Relaxed structures: AuAl2 with Zn on 1 of 7 Au sites and In on 3 of 14 Al sites

The cell and atoms relaxed within their starting symmetry. The learned potential PET-MAD chose the sites of any additives.

The crystal (Al11Au6In3Zn), relaxed in r2SCAN:
21
Lattice="7.49 -0.0047 0.0064 -1.253 7.3979 -0.0003 -1.2412 -1.4779 7.2245" pbc="T T T"
Al 6.236 2.311 0.215
In 3.726 6.964 0.827
Au 3.722 1.988 1.056
Al 2.461 4.191 1.297
Al 1.271 1.466 1.777
Au -0.019 3.664 1.993
In -1.253 6.121 2.319
Al 4.988 3.36 2.856
Zn 3.767 5.67 3.191
Al 3.737 0.686 3.378
In 1.286 5.286 3.875
Au 1.262 0.35 4.186
Al -0.041 2.537 4.384
Al 6.246 -0.156 4.9
Au 4.981 2.109 5.155
Al 3.771 4.391 5.443
Al 2.517 1.706 5.966
Au 1.198 3.915 6.23
Al 1.273 -1.012 6.451
Al -1.253 3.565 6.935
Au -1.158 -1.437 7.094
